Relaxed structures: Pd(111) on Y2SiO5(001) (X2 oxyorthosilicate structure)

The metal film is strained to fit the substrate, and the learned potential PET-MAD placed it. DFT then relaxed the substrate's upper half and the film's two nearest planes, with the rest of the film rigid.

The substrate's slab alone (40 O, 8 Si and 16 Y atoms), relaxed in r2SCAN+rVV10:
64
Lattice="-5.1204 -6.0694 0 10.7612 -6.0694 0 0 0 27.5928" pbc="T T F"
O 1.814 -6.316 5.5
O 9.755 -6.316 5.5
Y 4.06 -7.128 5.669
Y 1.24 -1.059 5.669
O 4.985 -9.04 5.752
O 2.164 -2.97 5.752
O -3.149 -5.138 6.25
O 4.791 -5.138 6.25
Y 3.616 -10.495 6.514
O -0.164 -7.99 6.462
O 7.777 -7.99 6.462
Y 0.795 -4.426 6.514
Si 1.278 -7.388 6.63
Si 9.219 -7.388 6.63
O 2.528 -8.464 6.711
O -0.293 -2.395 6.711
Y 6.379 -9.077 7.683
Si -2.506 -5.522 7.696
Si 5.435 -5.522 7.696
Y 3.559 -3.008 7.683
O -2.897 -7.14 7.769
O 5.044 -7.14 7.769
O -0.93 -5.231 7.825
O 7.011 -5.231 7.825
O 1.5 -6.542 8.027
O 9.441 -6.542 8.027
O 4.325 -9.807 8.432
O 1.505 -3.737 8.432
O -3.4 -4.798 8.832
O 4.541 -4.798 8.832
Y 3.204 -7.774 9.018
Y 0.383 -1.705 9.018
Y 0.479 -5.25 9.632
Y 8.42 -5.25 9.632
O -0.974 -8.387 9.757
O 6.967 -8.387 9.757
O 2.138 -9.334 10.244
O -0.683 -3.265 10.244
O 2.153 -6.521 10.629
O 10.094 -6.521 10.629
O 4.574 -7.855 10.864
Si -1.778 -7.601 10.92
Si 6.163 -7.601 10.92
O -1.372 -5.986 10.855
O 6.569 -5.986 10.855
O 1.754 -1.785 10.864
Y -2.737 -4.023 10.982
Y 5.204 -4.023 10.982
Si 5.205 -11.775 12.038
O 3.961 -10.69 11.967
Si 2.385 -5.705 12.038
O 1.14 -4.621 11.967
Y 2.85 -8.681 12.167
O -4.109 -5.124 12.223
O 3.832 -5.124 12.223
Y 0.029 -2.611 12.167
O -1.059 -8.02 12.324
O 6.882 -8.02 12.324
O -1.325 -4.092 12.905
O 6.616 -4.092 12.905
Y -0.396 -6.001 12.951
Y 7.545 -6.001 12.951
O 1.839 -6.786 13.157
O 9.78 -6.786 13.157

The strained film alone (60 Pd atoms), relaxed in r2SCAN+rVV10:
60
Lattice="-5.1204 -6.0694 0 10.7612 -6.0694 0 0 0 27.5928" pbc="T T F"
Pd 5.466 -11.613 15.234
Pd 7.173 -9.59 15.234
Pd 4.338 -9.185 15.234
Pd 1.503 -8.781 15.234
Pd 8.879 -7.567 15.234
Pd 6.044 -7.162 15.234
Pd 3.209 -6.757 15.234
Pd 0.374 -6.353 15.234
Pd -2.46 -5.948 15.234
Pd 7.751 -5.139 15.234
Pd 4.916 -4.734 15.234
Pd 2.081 -4.33 15.234
Pd -0.754 -3.925 15.234
Pd 3.788 -2.307 15.234
Pd 0.953 -1.902 15.234
Pd 4.148 -10.847 17.497
Pd 5.855 -8.824 17.497
Pd 3.02 -8.42 17.497
Pd 0.185 -8.015 17.497
Pd 7.562 -6.801 17.497
Pd 4.727 -6.396 17.497
Pd 1.892 -5.992 17.497
Pd -0.943 -5.587 17.497
Pd -3.778 -5.183 17.497
Pd 6.433 -4.373 17.497
Pd 3.599 -3.969 17.497
Pd 0.764 -3.564 17.497
Pd -2.071 -3.159 17.497
Pd 2.47 -1.541 17.497
Pd -0.365 -1.136 17.497
Pd 5.658 -10.476 19.743
Pd 2.823 -10.071 19.743
Pd 7.365 -8.453 19.743
Pd 4.53 -8.048 19.743
Pd 1.695 -7.644 19.743
Pd -1.14 -7.239 19.743
Pd 9.072 -6.43 19.743
Pd 6.237 -6.025 19.743
Pd 3.402 -5.62 19.743
Pd 0.567 -5.216 19.743
Pd -2.268 -4.811 19.743
Pd 5.109 -3.597 19.743
Pd 2.274 -3.193 19.743
Pd -0.561 -2.788 19.743
Pd 1.145 -0.765 19.743
Pd 5.465 -11.96 21.99
Pd 7.172 -9.936 21.99
Pd 4.337 -9.532 21.99
Pd 1.502 -9.127 21.99
Pd 8.879 -7.913 21.99
Pd 6.044 -7.509 21.99
Pd 3.209 -7.104 21.99
Pd 0.374 -6.699 21.99
Pd -2.461 -6.295 21.99
Pd 7.751 -5.486 21.99
Pd 4.916 -5.081 21.99
Pd 2.081 -4.676 21.99
Pd -0.754 -4.272 21.99
Pd 3.788 -2.653 21.99
Pd 0.953 -2.249 21.99
